Relaxed structures from a DFT study of these cases:
- diethyl sulfide adsorbed on bare Ru(0001)
- the reaction Et2S → C4H9S* + H* (by C-H scission; Et2S = diethyl sulfide) on bare Ru(0001)
- the reaction Et2S → C2H5S* + C2H5* (Et2S = diethyl sulfide) on bare Ru(0001)

They can include metastable forms and reference structures, such as a clean host or a free molecule. Learned potentials proposed many of the starting structures, and made any amorphous part.

A slab (C4H10Ru64S), relaxed in r2SCAN+rVV10 with the first 32 atoms held:
79
Lattice="10.788 0 0 -5.394 9.3427 0 0 0 27.5" pbc="T T F"
Ru 0 1.557 6
Ru 2.697 1.557 6
Ru 5.394 1.557 6
Ru 8.091 1.557 6
Ru -1.348 3.893 6
Ru 1.348 3.893 6
Ru 4.045 3.893 6
Ru 6.743 3.893 6
Ru -2.697 6.228 6
Ru 0 6.228 6
Ru 2.697 6.228 6
Ru 5.394 6.228 6
Ru -4.045 8.564 6
Ru -1.348 8.564 6
Ru 1.348 8.564 6
Ru 4.045 8.564 6
Ru 1.348 0.779 8.126
Ru 4.045 0.779 8.126
Ru 6.743 0.779 8.126
Ru 9.44 0.779 8.126
Ru 0 3.114 8.126
Ru 2.697 3.114 8.126
Ru 5.394 3.114 8.126
Ru 8.091 3.114 8.126
Ru -1.348 5.45 8.126
Ru 1.348 5.45 8.126
Ru 4.045 5.45 8.126
Ru 6.743 5.45 8.126
Ru -2.697 7.786 8.126
Ru 0 7.786 8.126
Ru 2.697 7.786 8.126
Ru 5.394 7.786 8.126
Ru -0.001 1.557 10.247
Ru 2.705 1.557 10.247
Ru 8.079 1.558 10.249
Ru -4.044 8.567 10.245
Ru -1.352 8.567 10.249
Ru 1.348 8.567 10.25
Ru 4.038 8.566 10.245
Ru 5.392 1.555 10.261
Ru -1.352 3.89 10.254
Ru 1.349 3.891 10.253
Ru 4.041 3.897 10.255
Ru 6.744 3.896 10.255
Ru -2.7 6.233 10.253
Ru -0.002 6.231 10.251
Ru 2.694 6.232 10.253
Ru 5.391 6.223 10.254
Ru 4.054 0.776 12.303
Ru 6.725 0.776 12.304
Ru 2.709 3.127 12.297
Ru 5.392 3.116 12.304
Ru 8.074 3.128 12.3
Ru -0.004 3.175 12.297
Ru -1.355 5.458 12.301
Ru 1.347 5.454 12.299
Ru 4.036 5.452 12.303
Ru 6.745 5.451 12.304
Ru 5.389 7.732 12.284
Ru -2.691 7.775 12.301
Ru -0.005 7.789 12.306
Ru 2.682 7.776 12.3
Ru 1.354 0.795 12.369
Ru 9.426 0.784 12.37
S -0.001 0.779 14.238
H 0.268 3.052 14.825
H 5.126 7.859 14.854
H 8.62 2.596 15.185
H -3.222 8.31 15.174
C -0.066 2.188 15.416
C 5.47 8.726 15.432
C 9.339 2.405 15.988
C -3.927 8.513 15.985
H 0.696 1.992 16.174
H 4.721 8.933 16.201
H 1.829 0.034 16.545
H 8.989 1.547 16.563
H -1.435 3.276 16.647
H -3.931 7.65 16.655

A slab (C4H10Ru64S), relaxed in r2SCAN+rVV10 with the first 32 atoms held:
79
Lattice="10.788 0 0 -5.394 9.3427 0 0 0 27.5" pbc="T T F"
Ru 0 1.557 6
Ru 2.697 1.557 6
Ru 5.394 1.557 6
Ru 8.091 1.557 6
Ru -1.348 3.893 6
Ru 1.348 3.893 6
Ru 4.045 3.893 6
Ru 6.743 3.893 6
Ru -2.697 6.228 6
Ru 0 6.228 6
Ru 2.697 6.228 6
Ru 5.394 6.228 6
Ru -4.045 8.564 6
Ru -1.348 8.564 6
Ru 1.348 8.564 6
Ru 4.045 8.564 6
Ru 1.348 0.779 8.126
Ru 4.045 0.779 8.126
Ru 6.743 0.779 8.126
Ru 9.44 0.779 8.126
Ru 0 3.114 8.126
Ru 2.697 3.114 8.126
Ru 5.394 3.114 8.126
Ru 8.091 3.114 8.126
Ru -1.348 5.45 8.126
Ru 1.348 5.45 8.126
Ru 4.045 5.45 8.126
Ru 6.743 5.45 8.126
Ru -2.697 7.786 8.126
Ru 0 7.786 8.126
Ru 2.697 7.786 8.126
Ru 5.394 7.786 8.126
Ru 2.695 1.553 10.245
Ru -1.352 3.903 10.248
Ru 1.343 3.895 10.244
Ru -0.003 6.225 10.248
Ru -4.041 8.562 10.25
Ru -1.354 8.566 10.249
Ru 1.347 8.565 10.244
Ru -0.003 1.559 10.264
Ru 5.39 1.557 10.25
Ru 8.091 1.562 10.253
Ru 4.052 3.9 10.252
Ru 6.741 3.89 10.255
Ru -2.695 6.232 10.261
Ru 2.693 6.23 10.251
Ru 5.389 6.233 10.255
Ru 4.047 8.564 10.256
Ru 9.39 0.75 12.314
Ru 4.064 0.768 12.296
Ru 6.716 0.782 12.292
Ru 2.744 3.142 12.281
Ru 5.405 3.112 12.299
Ru 8.069 3.13 12.294
Ru -1.354 5.466 12.304
Ru 1.348 5.47 12.298
Ru 4.047 5.467 12.301
Ru 6.737 5.451 12.304
Ru -2.691 7.781 12.304
Ru 0 7.789 12.303
Ru 2.684 7.769 12.292
Ru 5.395 7.765 12.298
Ru 1.346 0.777 12.383
Ru -0.018 3.119 12.384
S 0.822 2.041 14.254
H 9.265 0.197 14.488
H 2.99 2.981 14.589
H 8.658 1.807 15.002
H 1.389 4.861 15.053
C 9.26 0.948 15.305
C 2.128 2.85 15.266
C -0.13 1.344 15.681
C 1.691 4.174 15.851
H 0.468 0.492 16.014
H 2.43 2.113 16.016
H 8.76 0.448 16.138
H 2.529 4.63 16.383
H -0.121 2.118 16.45
H 0.857 4.072 16.547

A slab (C4H10Ru64S), relaxed in r2SCAN+rVV10 with the first 32 atoms held:
79
Lattice="10.788 0 0 -5.394 9.3427 0 0 0 27.5" pbc="T T F"
Ru 0 1.557 6
Ru 2.697 1.557 6
Ru 5.394 1.557 6
Ru 8.091 1.557 6
Ru -1.348 3.893 6
Ru 1.348 3.893 6
Ru 4.045 3.893 6
Ru 6.743 3.893 6
Ru -2.697 6.228 6
Ru 0 6.228 6
Ru 2.697 6.228 6
Ru 5.394 6.228 6
Ru -4.045 8.564 6
Ru -1.348 8.564 6
Ru 1.348 8.564 6
Ru 4.045 8.564 6
Ru 1.348 0.779 8.126
Ru 4.045 0.779 8.126
Ru 6.743 0.779 8.126
Ru 9.44 0.779 8.126
Ru 0 3.114 8.126
Ru 2.697 3.114 8.126
Ru 5.394 3.114 8.126
Ru 8.091 3.114 8.126
Ru -1.348 5.45 8.126
Ru 1.348 5.45 8.126
Ru 4.045 5.45 8.126
Ru 6.743 5.45 8.126
Ru -2.697 7.786 8.126
Ru 0 7.786 8.126
Ru 2.697 7.786 8.126
Ru 5.394 7.786 8.126
Ru -1.355 3.894 10.245
Ru 1.35 3.896 10.246
Ru 4.042 3.895 10.249
Ru 6.742 3.896 10.25
Ru -2.708 6.229 10.249
Ru -0.001 6.228 10.247
Ru 2.705 6.229 10.247
Ru -0.002 1.551 10.255
Ru 2.694 1.562 10.254
Ru 5.392 1.56 10.25
Ru 8.088 1.561 10.253
Ru 5.392 6.227 10.261
Ru -4.044 8.567 10.256
Ru -1.352 8.562 10.254
Ru 1.349 8.563 10.253
Ru 4.041 8.569 10.255
Ru 1.352 0.779 12.304
Ru 4.039 0.787 12.301
Ru 6.741 0.784 12.3
Ru 9.43 0.78 12.303
Ru -0.005 3.062 12.285
Ru 2.703 3.104 12.301
Ru 5.39 3.118 12.306
Ru 8.075 3.104 12.3
Ru 4.055 5.448 12.304
Ru 6.725 5.447 12.304
Ru -2.712 7.8 12.3
Ru -0.006 7.846 12.297
Ru 2.71 7.798 12.298
Ru 5.39 7.788 12.304
Ru -1.362 5.454 12.37
Ru 1.354 5.467 12.37
S -0.001 5.449 14.239
H 0.235 7.727 14.823
H -0.232 3.182 14.856
H 2.199 3.678 15.182
H -2.195 7.221 15.184
C 0.094 4.056 15.434
C -0.085 6.859 15.415
C 1.487 3.868 15.992
C -1.471 7.053 15.987
H -0.661 4.25 16.2
H 0.68 6.677 16.174
H 1.832 4.74 16.55
H -1.803 6.193 16.571
H -1.476 7.93 16.639
H 1.498 3.008 16.664

A slab (C4H10Ru64S), relaxed in r2SCAN+rVV10 with the first 32 atoms held:
79
Lattice="10.788 0 0 -5.394 9.3427 0 0 0 27.5" pbc="T T F"
Ru 0 1.557 6
Ru 2.697 1.557 6
Ru 5.394 1.557 6
Ru 8.091 1.557 6
Ru -1.348 3.893 6
Ru 1.348 3.893 6
Ru 4.045 3.893 6
Ru 6.743 3.893 6
Ru -2.697 6.228 6
Ru 0 6.228 6
Ru 2.697 6.228 6
Ru 5.394 6.228 6
Ru -4.045 8.564 6
Ru -1.348 8.564 6
Ru 1.348 8.564 6
Ru 4.045 8.564 6
Ru 1.348 0.779 8.126
Ru 4.045 0.779 8.126
Ru 6.743 0.779 8.126
Ru 9.44 0.779 8.126
Ru 0 3.114 8.126
Ru 2.697 3.114 8.126
Ru 5.394 3.114 8.126
Ru 8.091 3.114 8.126
Ru -1.348 5.45 8.126
Ru 1.348 5.45 8.126
Ru 4.045 5.45 8.126
Ru 6.743 5.45 8.126
Ru -2.697 7.786 8.126
Ru 0 7.786 8.126
Ru 2.697 7.786 8.126
Ru 5.394 7.786 8.126
Ru -0.011 1.557 10.249
Ru 2.696 1.557 10.247
Ru 5.403 1.557 10.247
Ru -4.052 8.565 10.245
Ru -1.347 8.567 10.245
Ru 1.345 8.567 10.25
Ru 8.089 1.555 10.261
Ru -1.347 3.896 10.255
Ru 1.345 3.891 10.254
Ru 4.046 3.892 10.253
Ru 6.738 3.897 10.255
Ru -2.699 6.223 10.255
Ru -0.002 6.233 10.253
Ru 2.695 6.231 10.25
Ru 5.391 6.232 10.253
Ru 4.045 8.567 10.25
Ru 6.752 0.776 12.304
Ru 9.423 0.775 12.305
Ru -0.016 3.129 12.3
Ru 5.407 3.127 12.298
Ru 8.087 3.116 12.304
Ru 2.691 3.176 12.297
Ru -1.345 5.45 12.303
Ru 1.342 5.457 12.301
Ru 4.044 5.456 12.299
Ru 6.733 5.452 12.303
Ru -2.702 7.733 12.285
Ru 0.005 7.775 12.301
Ru 2.692 7.789 12.306
Ru 5.378 7.776 12.301
Ru 1.336 0.784 12.37
Ru 4.051 0.795 12.368
S 2.7 0.785 14.238
H 2.932 3.067 14.802
H -2.908 7.86 14.85
H 0.511 2.542 15.208
H -0.481 8.412 15.21
C 2.628 2.201 15.406
C -2.599 8.736 15.435
C 1.251 2.395 16
C -1.211 8.561 16.011
H 3.407 2.03 16.152
H -3.367 8.919 16.19
H 4.496 0.078 16.604
H 0.939 1.544 16.608
H 1.251 3.284 16.634
H -1.194 7.679 16.655

A slab (C4H10Ru64S), relaxed in r2SCAN+rVV10 with the first 32 atoms held:
79
Lattice="10.788 0 0 -5.394 9.3427 0 0 0 27.5" pbc="T T F"
Ru 0 1.557 6
Ru 2.697 1.557 6
Ru 5.394 1.557 6
Ru 8.091 1.557 6
Ru -1.348 3.893 6
Ru 1.348 3.893 6
Ru 4.045 3.893 6
Ru 6.743 3.893 6
Ru -2.697 6.228 6
Ru 0 6.228 6
Ru 2.697 6.228 6
Ru 5.394 6.228 6
Ru -4.045 8.564 6
Ru -1.348 8.564 6
Ru 1.348 8.564 6
Ru 4.045 8.564 6
Ru 1.348 0.779 8.126
Ru 4.045 0.779 8.126
Ru 6.743 0.779 8.126
Ru 9.44 0.779 8.126
Ru 0 3.114 8.126
Ru 2.697 3.114 8.126
Ru 5.394 3.114 8.126
Ru 8.091 3.114 8.126
Ru -1.348 5.45 8.126
Ru 1.348 5.45 8.126
Ru 4.045 5.45 8.126
Ru 6.743 5.45 8.126
Ru -2.697 7.786 8.126
Ru 0 7.786 8.126
Ru 2.697 7.786 8.126
Ru 5.394 7.786 8.126
Ru 0 1.559 10.247
Ru 2.697 1.554 10.245
Ru -1.355 3.903 10.247
Ru 1.344 3.896 10.245
Ru -0.002 6.227 10.25
Ru -4.041 8.558 10.248
Ru -1.352 8.565 10.25
Ru 5.39 1.557 10.252
Ru 8.092 1.562 10.253
Ru 4.049 3.898 10.255
Ru 6.74 3.89 10.255
Ru -2.696 6.231 10.261
Ru 2.693 6.228 10.253
Ru 5.389 6.231 10.255
Ru 1.345 8.564 10.25
Ru 4.047 8.565 10.254
Ru 9.387 0.748 12.297
Ru 4.06 0.775 12.3
Ru 6.735 0.781 12.3
Ru 2.742 3.142 12.285
Ru 5.394 3.11 12.303
Ru 8.071 3.124 12.298
Ru -1.354 5.465 12.304
Ru 1.351 5.465 12.302
Ru 4.041 5.458 12.304
Ru 6.74 5.451 12.304
Ru -2.689 7.778 12.303
Ru -0.004 7.787 12.306
Ru 2.691 7.783 12.3
Ru 5.386 7.77 12.299
Ru 1.346 0.77 12.371
Ru -0.019 3.118 12.369
S 0.674 1.95 14.238
H 9.368 1.028 14.826
H 2.763 2.863 14.853
H 1.136 4.735 15.183
H 5.609 8.506 15.182
C -0.507 1.178 15.416
C 1.843 2.717 15.432
C 1.322 4.022 15.992
C 5.404 9.219 15.987
H -0.725 1.932 16.176
H 2.046 1.963 16.197
H 0.925 0.011 16.565
H 0.396 3.893 16.554
H 4.647 8.784 16.642
H 2.069 4.454 16.661

A slab (C4H10Ru64S), relaxed in r2SCAN+rVV10 with the first 32 atoms held:
79
Lattice="10.788 0 0 -5.394 9.3427 0 0 0 27.5" pbc="T T F"
Ru 0 1.557 6
Ru 2.697 1.557 6
Ru 5.394 1.557 6
Ru 8.091 1.557 6
Ru -1.348 3.893 6
Ru 1.348 3.893 6
Ru 4.045 3.893 6
Ru 6.743 3.893 6
Ru -2.697 6.228 6
Ru 0 6.228 6
Ru 2.697 6.228 6
Ru 5.394 6.228 6
Ru -4.045 8.564 6
Ru -1.348 8.564 6
Ru 1.348 8.564 6
Ru 4.045 8.564 6
Ru 1.348 0.779 8.126
Ru 4.045 0.779 8.126
Ru 6.743 0.779 8.126
Ru 9.44 0.779 8.126
Ru 0 3.114 8.126
Ru 2.697 3.114 8.126
Ru 5.394 3.114 8.126
Ru 8.091 3.114 8.126
Ru -1.348 5.45 8.126
Ru 1.348 5.45 8.126
Ru 4.045 5.45 8.126
Ru 6.743 5.45 8.126
Ru -2.697 7.786 8.126
Ru 0 7.786 8.126
Ru 2.697 7.786 8.126
Ru 5.394 7.786 8.126
Ru 5.391 1.555 10.245
Ru -1.354 3.887 10.242
Ru 1.345 3.895 10.243
Ru -2.701 6.23 10.243
Ru -0.001 6.23 10.239
Ru 2.692 6.234 10.237
Ru 1.351 8.574 10.25
Ru -0.004 1.555 10.255
Ru 2.696 1.559 10.256
Ru 8.085 1.561 10.26
Ru 4.042 3.895 10.252
Ru 6.74 3.896 10.254
Ru 5.391 6.228 10.264
Ru -4.052 8.567 10.251
Ru -1.351 8.573 10.253
Ru 4.047 8.57 10.255
Ru 1.348 0.787 12.3
Ru 4.031 0.798 12.303
Ru 6.742 0.794 12.301
Ru 9.43 0.787 12.305
Ru -0.004 3.084 12.289
Ru 2.688 3.096 12.293
Ru 5.39 3.096 12.327
Ru 8.091 3.107 12.302
Ru -1.372 5.436 12.34
Ru 1.378 5.433 12.348
Ru 4.044 5.462 12.311
Ru 6.736 5.466 12.324
Ru -2.746 7.815 12.288
Ru -0.004 7.822 12.347
Ru 2.723 7.808 12.293
Ru 5.39 7.795 12.301
H 5.386 4.673 13.388
S -0.427 6.467 14.165
C 1.087 5.586 14.488
H 0.837 4.606 14.904
H 2.286 7.343 14.919
H 3.04 5.803 15.343
C 2.091 6.344 15.329
H -2.102 7.587 15.382
H -2.585 5.136 15.671
C -1.331 6.886 15.712
H -0.618 7.42 16.345
C -1.901 5.642 16.356
H 1.757 6.467 16.368
H -1.112 4.94 16.632
H -2.45 5.908 17.262

A slab (C4H10Ru64S), relaxed in r2SCAN+rVV10 with the first 32 atoms held:
79
Lattice="10.788 0 0 -5.394 9.3427 0 0 0 27.5" pbc="T T F"
Ru 0 1.557 6
Ru 2.697 1.557 6
Ru 5.394 1.557 6
Ru 8.091 1.557 6
Ru -1.348 3.893 6
Ru 1.348 3.893 6
Ru 4.045 3.893 6
Ru 6.743 3.893 6
Ru -2.697 6.228 6
Ru 0 6.228 6
Ru 2.697 6.228 6
Ru 5.394 6.228 6
Ru -4.045 8.564 6
Ru -1.348 8.564 6
Ru 1.348 8.564 6
Ru 4.045 8.564 6
Ru 1.348 0.779 8.126
Ru 4.045 0.779 8.126
Ru 6.743 0.779 8.126
Ru 9.44 0.779 8.126
Ru 0 3.114 8.126
Ru 2.697 3.114 8.126
Ru 5.394 3.114 8.126
Ru 8.091 3.114 8.126
Ru -1.348 5.45 8.126
Ru 1.348 5.45 8.126
Ru 4.045 5.45 8.126
Ru 6.743 5.45 8.126
Ru -2.697 7.786 8.126
Ru 0 7.786 8.126
Ru 2.697 7.786 8.126
Ru 5.394 7.786 8.126
Ru -1.349 3.908 10.242
Ru -2.697 6.235 10.237
Ru 2.703 6.234 10.225
Ru 2.692 1.55 10.252
Ru 0.003 1.558 10.26
Ru 5.394 1.558 10.252
Ru 8.091 1.556 10.255
Ru 1.347 3.888 10.255
Ru 4.052 3.891 10.255
Ru 6.739 3.898 10.252
Ru -0.014 6.229 10.252
Ru 5.393 6.22 10.257
Ru -4.039 8.573 10.258
Ru -1.358 8.565 10.251
Ru 1.349 8.574 10.253
Ru 4.037 8.575 10.257
Ru 1.35 0.769 12.306
Ru 4.054 0.785 12.307
Ru 6.727 0.763 12.299
Ru 9.444 0.762 12.3
Ru -0.02 3.132 12.334
Ru 2.714 3.065 12.29
Ru 5.371 3.11 12.297
Ru 8.07 3.106 12.317
Ru 1.345 5.451 12.3
Ru 6.732 5.466 12.296
Ru -2.695 7.774 12.301
Ru -0.043 7.816 12.29
Ru 5.432 7.812 12.293
Ru 2.702 7.856 12.348
Ru -1.336 5.408 12.369
Ru 4.109 5.419 12.352
S 2.721 6.246 13.974
H -0.14 3.5 14.245
C -0.959 4.307 14.199
H 8.011 2.978 14.346
H -0.483 5.095 14.793
C 8.608 3.744 14.912
H 7.906 4.536 15.176
H 4.329 8.056 15.647
H 5.12 6.477 15.676
H 8.884 3.188 15.817
C 2.969 6.386 15.794
C 4.292 7.057 16.088
H 2.915 5.364 16.171
H 2.112 6.957 16.157
H 4.43 7.147 17.169
